Relaxed structures: P63/mmc Ti3AlC2(0001) on R-3m Sb(0001)

13 cells of Ti3AlC2(0001) on 7 of Sb(0001), with [2-750] along [41-50]; the film is strained by +3.6% and +3.6% in the plane and −1.9% along its normal. The learned potential PET-MAD placed the film on the substrate, for up to three pairs of terminations. DFT then relaxed up to 6 Å on each side of the interface, with the rest of the substrate held and the rest of the film rigid, and the same atoms of each slab alone.

The interface (26 Al, 52 C, 56 Sb and 78 Ti atoms), relaxed in r2SCAN+rVV10:
212
Lattice="-2.1648 11.2488 0 -8.6593 -7.4992 0 0 0 44.8" pbc="T T F"
Sb -8.659 -7.494 6.882
Sb -6.494 -3.744 6.882
Sb -8.659 0.005 6.882
Sb -4.329 0.005 6.882
Sb -6.494 3.755 6.882
Sb -2.164 3.755 6.882
Sb -4.329 7.504 6.882
Sb -8.656 -2.495 8.383
Sb -4.327 -2.495 8.383
Sb -6.492 1.255 8.383
Sb -2.162 1.255 8.383
Sb -8.656 5.004 8.383
Sb -4.327 5.004 8.383
Sb -2.162 8.754 8.383
Sb -8.654 -4.996 10.703
Sb -6.49 -1.246 10.703
Sb -2.16 -1.246 10.703
Sb -8.654 2.503 10.703
Sb -4.325 2.503 10.703
Sb -6.49 6.253 10.703
Sb -2.16 6.253 10.703
Sb -6.495 -3.75 12.192
Sb -8.659 0 12.192
Sb -4.33 0 12.192
Sb 0 0 12.192
Sb -6.495 3.75 12.192
Sb -2.165 3.75 12.192
Sb -4.33 7.499 12.192
Sb -8.659 -2.5 14.454
Sb -4.33 -2.5 14.454
Sb -6.495 1.25 14.454
Sb -2.165 1.25 14.454
Sb -8.659 5 14.454
Sb -4.33 5 14.454
Sb -2.165 8.749 14.454
Sb -4.328 2.504 15.949
Sb -8.664 -4.994 15.968
Sb -8.654 2.501 16.011
Sb -2.17 6.228 15.962
Sb -6.46 -1.273 16.096
Sb -2.208 -1.268 16.079
Sb -6.517 6.287 16.08
Sb -6.499 -3.763 18.002
Sb -4.338 -0.023 18.018
Sb -2.163 3.737 18.015
Sb -4.338 7.485 18.008
Sb -8.749 0.011 18.057
Sb -6.48 3.67 18.071
Sb -10.791 3.767 18.05
Sb -4.323 -2.518 19.515
Sb -8.812 -2.456 19.689
Sb -6.676 1.235 19.706
Sb -2.048 1.3 19.718
Sb -8.624 4.829 19.703
Sb -4.28 4.89 19.714
Sb -2.137 8.853 19.713
Ti -8.974 0.595 21.974
Ti -0.833 2.64 22.047
Ti -3.964 2.908 22.041
Ti -7.15 3.195 21.985
Ti -10.315 3.485 21.966
Ti -2.162 5.478 22.034
Ti -6.321 -5.165 22.093
Ti -7.664 -2.286 22.117
Ti -2.651 0.03 22.085
Ti -5.809 0.314 22.099
Ti -5.311 5.774 22.098
Ti -3.491 8.379 22.062
Ti -4.482 -2.573 22.168
C -7.995 -5.945 23.028
C -7.487 -0.448 23.045
C -5.646 2.15 23.039
C -8.815 2.424 22.989
C -6.988 5.008 23.044
C -1.98 7.318 23.02
C -3.308 10.21 23.028
C -6.157 -3.342 23.066
C -9.329 -3.05 23.086
C -4.308 -0.739 23.068
C -2.478 1.853 23.078
C -3.815 4.717 23.084
C -5.145 7.6 23.061
Ti -9.159 -1.212 24.344
Ti -0.971 0.785 24.338
Ti -7.335 1.379 24.333
Ti -5.495 3.946 24.344
Ti -8.656 4.227 24.33
Ti -1.804 9.162 24.322
Ti -7.826 -4.123 24.36
Ti -2.795 -1.803 24.37
Ti -5.995 -1.504 24.379
Ti -4.149 1.085 24.357
Ti -2.321 3.673 24.352
Ti -3.64 6.556 24.352
Ti -6.82 6.825 24.375
C -6.321 -5.176 25.614
C -4.485 -2.577 25.616
C -7.653 -2.286 25.62
C -2.651 0.02 25.618
C -5.819 0.313 25.616
C -8.982 0.6 25.608
C -0.823 2.613 25.622
C -3.986 2.904 25.624
C -7.154 3.191 25.61
C -10.312 3.478 25.607
C -2.154 5.5 25.622
C -5.317 5.785 25.62
C -3.481 8.382 25.612
Ti -7.983 -5.943 26.655
Ti -6.151 -3.347 26.655
Ti -9.315 -3.059 26.655
Ti -4.319 -0.751 26.655
Ti -7.483 -0.463 26.655
Ti -2.487 1.844 26.655
Ti -5.651 2.133 26.655
Ti -8.815 2.421 26.655
Ti -3.819 4.729 26.655
Ti -6.983 5.017 26.655
Ti -1.988 7.325 26.655
Ti -5.152 7.613 26.655
Ti -3.32 10.209 26.655
Al -7.816 -4.117 28.911
Al -2.821 -1.809 28.911
Al -5.985 -1.521 28.911
Al -9.149 -1.232 28.911
Al -0.989 0.787 28.911
Al -4.153 1.075 28.911
Al -7.317 1.364 28.911
Al -2.321 3.671 28.911
Al -5.485 3.959 28.911
Al -8.649 4.248 28.911
Al -3.653 6.555 28.911
Al -6.817 6.844 28.911
Al -1.822 9.151 28.911
Ti -7.983 -5.944 31.167
Ti -6.151 -3.348 31.167
Ti -9.315 -3.059 31.167
Ti -4.319 -0.752 31.167
Ti -7.483 -0.464 31.167
Ti -2.487 1.844 31.167
Ti -5.652 2.132 31.167
Ti -8.815 2.421 31.167
Ti -3.82 4.728 31.167
Ti -6.984 5.017 31.167
Ti -1.988 7.324 31.167
Ti -5.152 7.612 31.167
Ti -3.32 10.208 31.167
C -6.317 -5.174 32.203
C -4.485 -2.578 32.203
C -7.649 -2.29 32.203
C -2.654 0.018 32.203
C -5.818 0.306 32.203
C -8.982 0.595 32.203
C -0.822 2.614 32.203
C -3.986 2.902 32.203
C -7.15 3.19 32.203
C -10.314 3.479 32.203
C -2.154 5.498 32.203
C -5.318 5.786 32.203
C -3.486 8.382 32.203
Ti -7.817 -4.117 33.469
Ti -2.822 -1.81 33.469
Ti -5.986 -1.522 33.469
Ti -9.15 -1.233 33.469
Ti -0.99 0.786 33.469
Ti -4.154 1.074 33.469
Ti -7.318 1.363 33.469
Ti -2.322 3.67 33.469
Ti -5.486 3.959 33.469
Ti -8.65 4.247 33.469
Ti -3.654 6.554 33.469
Ti -6.818 6.843 33.469
Ti -1.823 9.15 33.469
C -7.983 -5.944 34.736
C -6.151 -3.348 34.736
C -9.315 -3.059 34.736
C -4.319 -0.752 34.736
C -7.483 -0.463 34.736
C -2.487 1.844 34.736
C -5.651 2.132 34.736
C -8.815 2.421 34.736
C -3.82 4.728 34.736
C -6.984 5.017 34.736
C -1.988 7.324 34.736
C -5.152 7.613 34.736
C -3.32 10.208 34.736
Ti -6.318 -5.174 35.779
Ti -4.486 -2.578 35.779
Ti -7.65 -2.29 35.779
Ti -2.654 0.018 35.779
Ti -5.818 0.306 35.779
Ti -8.982 0.594 35.779
Ti -0.822 2.613 35.779
Ti -3.986 2.902 35.779
Ti -7.15 3.19 35.779
Ti -10.314 3.479 35.779
Ti -2.155 5.498 35.779
Ti -5.318 5.786 35.779
Ti -3.487 8.382 35.779
Al -7.809 -4.117 37.982
Al -2.814 -1.809 37.982
Al -5.978 -1.521 37.982
Al -9.142 -1.232 37.982
Al -0.982 0.787 37.982
Al -4.146 1.075 37.982
Al -7.31 1.364 37.982
Al -2.314 3.671 37.982
Al -5.478 3.959 37.982
Al -8.642 4.248 37.982
Al -3.646 6.555 37.982
Al -6.81 6.844 37.982
Al -1.814 9.151 37.982

The strained slab of P63/mmc Ti3AlC2(0001) alone (26 Al, 52 C and 78 Ti atoms), relaxed in r2SCAN+rVV10:
156
Lattice="-2.1648 11.2488 0 -8.6593 -7.4992 0 0 0 30.24" pbc="T T F"
Ti -6.324 -5.176 7.137
Ti -4.492 -2.58 7.137
Ti -7.656 -2.292 7.137
Ti -2.66 0.016 7.137
Ti -5.824 0.304 7.137
Ti -8.989 0.593 7.137
Ti -0.829 2.612 7.137
Ti -3.993 2.9 7.137
Ti -7.157 3.188 7.137
Ti -10.321 3.477 7.137
Ti -2.161 5.496 7.137
Ti -5.325 5.784 7.137
Ti -3.493 8.38 7.137
C -7.988 -5.945 8.084
C -6.156 -3.349 8.084
C -9.32 -3.061 8.084
C -4.324 -0.753 8.084
C -7.488 -0.465 8.084
C -2.492 1.843 8.084
C -5.656 2.131 8.084
C -8.82 2.419 8.084
C -3.825 4.727 8.084
C -6.989 5.015 8.084
C -1.993 7.323 8.084
C -5.157 7.611 8.084
C -3.325 10.207 8.084
Ti -7.821 -4.119 9.416
Ti -2.825 -1.812 9.416
Ti -5.989 -1.523 9.416
Ti -9.153 -1.235 9.416
Ti -0.993 0.784 9.416
Ti -4.157 1.073 9.416
Ti -7.321 1.361 9.416
Ti -2.326 3.669 9.416
Ti -5.49 3.957 9.416
Ti -8.654 4.245 9.416
Ti -3.658 6.553 9.416
Ti -6.822 6.841 9.416
Ti -1.826 9.149 9.416
C -6.323 -5.177 10.676
C -4.491 -2.581 10.676
C -7.655 -2.292 10.676
C -2.659 0.015 10.676
C -5.823 0.303 10.676
C -8.987 0.592 10.676
C -0.827 2.611 10.676
C -3.991 2.899 10.676
C -7.155 3.188 10.676
C -10.319 3.476 10.676
C -2.159 5.495 10.676
C -5.324 5.784 10.676
C -3.492 8.38 10.676
Ti -7.988 -5.946 11.713
Ti -6.156 -3.35 11.713
Ti -9.32 -3.062 11.713
Ti -4.324 -0.755 11.713
Ti -7.489 -0.466 11.713
Ti -2.493 1.841 11.713
Ti -5.657 2.13 11.713
Ti -8.821 2.418 11.713
Ti -3.825 4.726 11.713
Ti -6.989 5.014 11.713
Ti -1.993 7.322 11.713
Ti -5.157 7.61 11.713
Ti -3.325 10.206 11.713
Al -7.822 -4.12 13.969
Al -2.826 -1.812 13.969
Al -5.99 -1.524 13.969
Al -9.154 -1.235 13.969
Al -0.995 0.784 13.969
Al -4.159 1.072 13.969
Al -7.322 1.36 13.969
Al -2.327 3.668 13.969
Al -5.491 3.956 13.969
Al -8.655 4.245 13.969
Al -3.659 6.552 13.969
Al -6.823 6.84 13.969
Al -1.827 9.148 13.969
Ti -7.988 -5.947 16.226
Ti -6.157 -3.351 16.226
Ti -9.32 -3.063 16.226
Ti -4.325 -0.755 16.226
Ti -7.489 -0.467 16.226
Ti -2.493 1.841 16.226
Ti -5.657 2.129 16.226
Ti -8.821 2.418 16.226
Ti -3.825 4.725 16.226
Ti -6.989 5.013 16.226
Ti -1.993 7.321 16.226
Ti -5.157 7.609 16.226
Ti -3.326 10.205 16.226
C -6.323 -5.177 17.261
C -4.491 -2.581 17.261
C -7.655 -2.293 17.261
C -2.659 0.015 17.261
C -5.823 0.303 17.261
C -8.987 0.591 17.261
C -0.827 2.61 17.261
C -3.991 2.899 17.261
C -7.155 3.187 17.261
C -10.319 3.476 17.261
C -2.159 5.495 17.261
C -5.324 5.783 17.261
C -3.492 8.379 17.261
Ti -7.823 -4.121 18.527
Ti -2.827 -1.813 18.527
Ti -5.991 -1.525 18.527
Ti -9.155 -1.236 18.527
Ti -0.995 0.783 18.527
Ti -4.159 1.071 18.527
Ti -7.323 1.36 18.527
Ti -2.328 3.667 18.527
Ti -5.492 3.955 18.527
Ti -8.655 4.244 18.527
Ti -3.66 6.551 18.527
Ti -6.824 6.84 18.527
Ti -1.828 9.147 18.527
C -7.988 -5.947 19.794
C -6.156 -3.351 19.794
C -9.32 -3.062 19.794
C -4.325 -0.755 19.794
C -7.489 -0.467 19.794
C -2.493 1.841 19.794
C -5.657 2.129 19.794
C -8.821 2.418 19.794
C -3.825 4.725 19.794
C -6.989 5.014 19.794
C -1.993 7.321 19.794
C -5.157 7.609 19.794
C -3.325 10.205 19.794
Ti -6.323 -5.177 20.837
Ti -4.491 -2.581 20.837
Ti -7.655 -2.293 20.837
Ti -2.659 0.015 20.837
Ti -5.824 0.303 20.837
Ti -8.988 0.591 20.837
Ti -0.828 2.61 20.837
Ti -3.992 2.899 20.837
Ti -7.156 3.187 20.837
Ti -10.32 3.476 20.837
Ti -2.16 5.495 20.837
Ti -5.324 5.783 20.837
Ti -3.492 8.379 20.837
Al -7.815 -4.12 23.041
Al -2.819 -1.812 23.041
Al -5.983 -1.524 23.041
Al -9.147 -1.235 23.041
Al -0.987 0.784 23.041
Al -4.151 1.072 23.041
Al -7.315 1.36 23.041
Al -2.32 3.668 23.041
Al -5.484 3.956 23.041
Al -8.648 4.245 23.041
Al -3.652 6.552 23.041
Al -6.816 6.841 23.041
Al -1.82 9.148 23.041

The interface (26 Al, 52 C, 56 Sb and 78 Ti atoms), relaxed in r2SCAN+rVV10:
212
Lattice="-2.1648 11.2488 0 -8.6593 -7.4992 0 0 0 44.8" pbc="T T F"
Sb -8.659 -7.494 6.901
Sb -6.494 -3.744 6.901
Sb -8.659 0.005 6.901
Sb -4.329 0.005 6.901
Sb -6.494 3.755 6.901
Sb -2.164 3.755 6.901
Sb -4.329 7.504 6.901
Sb -8.656 -2.495 8.402
Sb -4.327 -2.495 8.402
Sb -6.492 1.255 8.402
Sb -2.162 1.255 8.402
Sb -8.656 5.004 8.402
Sb -4.327 5.004 8.402
Sb -2.162 8.754 8.402
Sb -8.654 -4.996 10.722
Sb -6.49 -1.246 10.722
Sb -2.16 -1.246 10.722
Sb -8.654 2.503 10.722
Sb -4.325 2.503 10.722
Sb -6.49 6.253 10.722
Sb -2.16 6.253 10.722
Sb -6.495 -3.75 12.212
Sb -8.659 0 12.212
Sb -4.33 0 12.212
Sb 0 0 12.212
Sb -6.495 3.75 12.212
Sb -2.165 3.75 12.212
Sb -4.33 7.499 12.212
Sb -8.659 -2.5 14.474
Sb -4.33 -2.5 14.474
Sb -6.495 1.25 14.474
Sb -2.165 1.25 14.474
Sb -8.659 5 14.474
Sb -4.33 5 14.474
Sb -2.165 8.749 14.474
Sb -8.664 -5.005 15.96
Sb -6.491 -1.269 15.967
Sb -4.265 2.558 16.049
Sb -6.584 6.273 16.046
Sb -2.168 6.256 15.968
Sb -8.647 2.399 16.05
Sb -2.174 -1.256 16.162
Sb -4.337 -0.011 18.015
Sb -0.011 0.009 18.01
Sb -4.315 7.467 18.009
Sb -6.592 -3.686 18.177
Sb -8.669 -0.118 18.166
Sb -2.079 3.803 18.156
Sb -6.503 3.739 18.314
Sb -4.286 -2.487 19.463
Sb -2.17 1.201 19.481
Sb -2.209 8.759 19.469
Sb -6.719 1.28 19.905
Sb -4.26 4.769 19.9
Sb -8.551 5.128 19.884
Sb -8.684 -2.545 20.363
Al -3.891 -2.151 22.133
Al -6.816 -1.674 22.148
Al -2.08 0.609 22.137
Al -1.724 6.12 22.147
Al -2.765 8.892 22.133
Al -5.675 -4.695 22.175
Al -8.852 -4.598 22.151
Al -5.172 0.8 22.162
Al -8.327 1.131 22.172
Al -3.398 3.408 22.171
Al -6.53 3.687 22.167
Al -9.664 3.99 22.161
Al -4.709 6.304 22.154
Ti -7.345 -5.435 24.334
Ti -5.523 -2.847 24.315
Ti -8.684 -2.549 24.306
Ti -3.689 -0.248 24.285
Ti -6.852 0.053 24.335
Ti -10.007 0.334 24.312
Ti -1.862 2.361 24.313
Ti -5.033 2.636 24.324
Ti -8.181 2.943 24.328
Ti -3.196 5.232 24.334
Ti -6.344 5.515 24.323
Ti -4.516 8.125 24.284
Ti -2.695 10.72 24.282
C -2.189 -1.303 25.338
C -3.022 7.07 25.35
C -7.189 -3.606 25.358
C -5.346 -1.017 25.353
C -8.516 -0.73 25.358
C -0.363 1.289 25.351
C -3.526 1.575 25.354
C -6.69 1.874 25.376
C -9.853 2.166 25.351
C -1.686 4.181 25.357
C -4.855 4.461 25.375
C -8.013 4.756 25.377
C -6.178 7.349 25.353
Ti -5.684 -4.668 26.636
Ti -8.855 -4.379 26.633
Ti -3.851 -2.072 26.624
Ti -7.02 -1.787 26.634
Ti -2.025 0.521 26.624
Ti -5.183 0.809 26.633
Ti -8.354 1.103 26.636
Ti -3.358 3.405 26.635
Ti -6.52 3.697 26.64
Ti -9.69 3.983 26.632
Ti -1.522 6.004 26.632
Ti -4.688 6.298 26.632
Ti -2.858 8.892 26.623
C -7.354 -5.439 27.909
C -5.522 -2.843 27.909
C -8.686 -2.554 27.909
C -3.69 -0.247 27.909
C -6.854 0.042 27.909
C -10.018 0.33 27.909
C -1.859 2.349 27.909
C -5.023 2.638 27.909
C -8.187 2.926 27.909
C -3.191 5.233 27.909
C -6.355 5.522 27.909
C -4.523 8.118 27.909
C -2.691 10.713 27.909
Ti -7.187 -3.611 28.946
Ti -2.191 -1.304 28.946
Ti -5.355 -1.016 28.946
Ti -8.519 -0.727 28.946
Ti -0.36 1.292 28.946
Ti -3.524 1.58 28.946
Ti -6.688 1.869 28.946
Ti -9.851 2.157 28.946
Ti -1.692 4.176 28.946
Ti -4.856 4.465 28.946
Ti -8.02 4.753 28.946
Ti -3.024 7.06 28.946
Ti -6.188 7.349 28.946
Al -5.688 -4.669 31.202
Al -8.852 -4.381 31.202
Al -3.856 -2.074 31.202
Al -7.02 -1.785 31.202
Al -2.024 0.522 31.202
Al -5.188 0.811 31.202
Al -8.352 1.099 31.202
Al -3.357 3.407 31.202
Al -6.52 3.695 31.202
Al -9.684 3.983 31.202
Al -1.525 6.002 31.202
Al -4.689 6.291 31.202
Al -2.857 8.887 31.202
Ti -7.187 -3.612 33.459
Ti -2.191 -1.304 33.459
Ti -5.355 -1.016 33.459
Ti -8.519 -0.728 33.459
Ti -0.359 1.291 33.459
Ti -3.523 1.58 33.459
Ti -6.687 1.868 33.459
Ti -9.851 2.157 33.459
Ti -1.691 4.176 33.459
Ti -4.855 4.464 33.459
Ti -8.019 4.753 33.459
Ti -3.024 7.06 33.459
Ti -6.188 7.348 33.459
C -7.353 -5.439 34.493
C -5.521 -2.843 34.493
C -8.685 -2.555 34.493
C -3.69 -0.247 34.493
C -6.854 0.041 34.493
C -10.018 0.33 34.493
C -1.858 2.349 34.493
C -5.022 2.637 34.493
C -8.186 2.925 34.493
C -3.19 5.233 34.493
C -6.354 5.521 34.493
C -4.522 8.117 34.493
C -2.691 10.713 34.493
Ti -5.69 -4.669 35.735
Ti -8.854 -4.381 35.735
Ti -3.858 -2.074 35.735
Ti -7.022 -1.785 35.735
Ti -2.026 0.522 35.735
Ti -5.19 0.811 35.735
Ti -8.354 1.099 35.735
Ti -3.358 3.407 35.735
Ti -6.522 3.695 35.735
Ti -9.686 3.984 35.735
Ti -1.527 6.002 35.735
Ti -4.691 6.291 35.735
Ti -2.859 8.887 35.735
C -7.186 -3.612 37.074
C -2.191 -1.304 37.074
C -5.355 -1.016 37.074
C -8.519 -0.727 37.074
C -0.359 1.292 37.074
C -3.523 1.58 37.074
C -6.687 1.868 37.074
C -9.851 2.157 37.074
C -1.691 4.176 37.074
C -4.855 4.464 37.074
C -8.019 4.753 37.074
C -3.023 7.06 37.074
C -6.187 7.349 37.074
Ti -7.354 -5.438 37.973
Ti -5.522 -2.842 37.973
Ti -8.686 -2.554 37.973
Ti -3.691 -0.246 37.973
Ti -6.855 0.042 37.973
Ti -10.019 0.331 37.973
Ti -1.859 2.35 37.973
Ti -5.023 2.638 37.973
Ti -8.187 2.926 37.973
Ti -3.191 5.234 37.973
Ti -6.355 5.522 37.973
Ti -4.523 8.118 37.973
Ti -2.692 10.714 37.973

The strained slab of P63/mmc Ti3AlC2(0001) alone (26 Al, 52 C and 78 Ti atoms), relaxed in r2SCAN+rVV10:
156
Lattice="-2.1648 11.2488 0 -8.6593 -7.4992 0 0 0 30.24" pbc="T T F"
Al -8.912 -5.084 7.186
Al -5.648 -4.724 7.22
Al -3.721 -2.151 7.179
Al -6.403 -1.502 7.188
Al -2.151 0.406 7.173
Al -5.144 0.963 7.188
Al -8.318 1.159 7.221
Al -3.422 3.375 7.223
Al -6.52 3.678 7.23
Al -9.566 3.858 7.192
Al -4.861 6.25 7.185
Al -2.112 6.41 7.181
Al -2.872 9.049 7.174
Ti -8.684 -2.556 9.348
Ti -7.336 -5.461 9.408
Ti -5.494 -2.852 9.405
Ti -3.719 -0.26 9.396
Ti -6.845 0.061 9.409
Ti -10.023 0.357 9.403
Ti -1.876 2.325 9.405
Ti -5.029 2.641 9.425
Ti -8.173 2.923 9.425
Ti -3.215 5.226 9.403
Ti -6.36 5.507 9.421
Ti -4.501 8.098 9.395
Ti -2.686 10.74 9.399
C -7.198 -3.608 10.415
C -2.191 -1.31 10.448
C -8.522 -0.746 10.414
C -1.68 4.175 10.414
C -5.357 -1.025 10.468
C -0.361 1.289 10.469
C -3.529 1.568 10.464
C -6.69 1.862 10.477
C -9.853 2.16 10.464
C -4.856 4.457 10.473
C -8.019 4.748 10.477
C -3.02 7.055 10.465
C -6.181 7.34 10.464
Ti -5.69 -4.671 11.721
Ti -8.853 -4.384 11.708
Ti -3.849 -2.081 11.716
Ti -7.024 -1.793 11.709
Ti -2.03 0.513 11.716
Ti -5.19 0.803 11.726
Ti -8.356 1.09 11.722
Ti -3.352 3.4 11.72
Ti -6.522 3.69 11.733
Ti -9.686 3.98 11.725
Ti -1.523 5.994 11.706
Ti -4.689 6.285 11.724
Ti -2.859 8.888 11.716
C -7.355 -5.446 13.002
C -5.524 -2.85 13.002
C -8.688 -2.561 13.002
C -3.692 -0.254 13.002
C -6.856 0.035 13.002
C -10.02 0.323 13.002
C -1.86 2.342 13.002
C -5.024 2.63 13.002
C -8.188 2.919 13.002
C -3.192 5.226 13.002
C -6.356 5.515 13.002
C -4.524 8.111 13.002
C -2.693 10.706 13.002
Ti -7.189 -3.619 14.039
Ti -2.193 -1.311 14.039
Ti -5.357 -1.023 14.039
Ti -8.521 -0.734 14.039
Ti -0.361 1.285 14.039
Ti -3.525 1.573 14.039
Ti -6.689 1.862 14.039
Ti -9.853 2.15 14.039
Ti -1.693 4.169 14.039
Ti -4.857 4.457 14.039
Ti -8.021 4.746 14.039
Ti -3.026 7.053 14.039
Ti -6.189 7.342 14.039
Al -5.689 -4.677 16.295
Al -8.853 -4.388 16.295
Al -3.857 -2.081 16.295
Al -7.021 -1.792 16.295
Al -2.026 0.515 16.295
Al -5.19 0.804 16.295
Al -8.354 1.092 16.295
Al -3.358 3.399 16.295
Al -6.522 3.688 16.295
Al -9.686 3.976 16.295
Al -1.526 5.995 16.295
Al -4.69 6.284 16.295
Al -2.858 8.88 16.295
Ti -7.188 -3.619 18.552
Ti -2.192 -1.312 18.552
Ti -5.356 -1.023 18.552
Ti -8.52 -0.735 18.552
Ti -0.361 1.284 18.552
Ti -3.525 1.573 18.552
Ti -6.689 1.861 18.552
Ti -9.853 2.15 18.552
Ti -1.693 4.168 18.552
Ti -4.857 4.457 18.552
Ti -8.021 4.745 18.552
Ti -3.025 7.053 18.552
Ti -6.189 7.341 18.552
C -7.355 -5.446 19.586
C -5.523 -2.85 19.586
C -8.687 -2.562 19.586
C -3.691 -0.254 19.586
C -6.855 0.034 19.586
C -10.019 0.322 19.586
C -1.859 2.342 19.586
C -5.023 2.63 19.586
C -8.187 2.918 19.586
C -3.192 5.226 19.586
C -6.356 5.514 19.586
C -4.524 8.11 19.586
C -2.692 10.706 19.586
Ti -5.691 -4.676 20.828
Ti -8.855 -4.388 20.828
Ti -3.86 -2.081 20.828
Ti -7.024 -1.792 20.828
Ti -2.028 0.515 20.828
Ti -5.192 0.804 20.828
Ti -8.356 1.092 20.828
Ti -3.36 3.4 20.828
Ti -6.524 3.688 20.828
Ti -9.688 3.976 20.828
Ti -1.528 5.995 20.828
Ti -4.692 6.284 20.828
Ti -2.86 8.88 20.828
C -7.188 -3.619 22.166
C -2.192 -1.311 22.166
C -5.356 -1.023 22.166
C -8.52 -0.735 22.166
C -0.36 1.284 22.166
C -3.524 1.573 22.166
C -6.688 1.861 22.166
C -9.852 2.15 22.166
C -1.693 4.169 22.166
C -4.856 4.457 22.166
C -8.021 4.746 22.166
C -3.025 7.053 22.166
C -6.189 7.341 22.166
Ti -7.356 -5.445 23.065
Ti -5.524 -2.849 23.065
Ti -8.688 -2.561 23.065
Ti -3.692 -0.253 23.065
Ti -6.856 0.035 23.065
Ti -10.02 0.323 23.065
Ti -1.86 2.343 23.065
Ti -5.024 2.631 23.065
Ti -8.188 2.919 23.065
Ti -3.193 5.227 23.065
Ti -6.357 5.515 23.065
Ti -4.525 8.111 23.065
Ti -2.693 10.707 23.065
